Relaxed crystal structures

EuHBr (P4/nmm), relaxed in r2SCAN:
{"group": "P4/nmm", "origin": 2, "cell": {"a": 4.138, "c": 7.272}, "sites": [["Eu", "2c", 0.25, 0.25, 0.1841], ["H", "2a", 0.75, 0.25, 0], ["Br", "2c", 0.25, 0.25, 0.654]]}

YbBeGe (P4/nmm), relaxed in r2SCAN:
{"group": "P4/nmm", "origin": 2, "cell": {"a": 4.062, "c": 6.438}, "sites": [["Yb", "2c", 0.25, 0.25, 0.6884], ["Be", "2a", 0.75, 0.25, 0], ["Ge", "2c", 0.25, 0.25, 0.2091]]}

YbHBr (P4/nmm), relaxed in r2SCAN:
{"group": "P4/nmm", "origin": 2, "cell": {"a": 3.775, "c": 8.3}, "sites": [["Yb", "2c", 0.25, 0.25, 0.1544], ["H", "2a", 0.75, 0.25, 0], ["Br", "2c", 0.25, 0.25, 0.6804]]}

LiLuC (P4/nmm), relaxed in r2SCAN:
{"group": "P4/nmm", "origin": 2, "cell": {"a": 3.55, "c": 6.06}, "sites": [["Lu", "2c", 0.25, 0.25, 0.6583], ["Li", "2a", 0.75, 0.25, 0], ["C", "2c", 0.25, 0.25, 0.262]]}

EuMnSi (P4/nmm), relaxed in r2SCAN:
{"group": "P4/nmm", "origin": 2, "cell": {"a": 4.221, "c": 7.28}, "sites": [["Eu", "2c", 0.25, 0.25, 0.6635], ["Mn", "2a", 0.75, 0.25, 0], ["Si", "2c", 0.25, 0.25, 0.202]]}
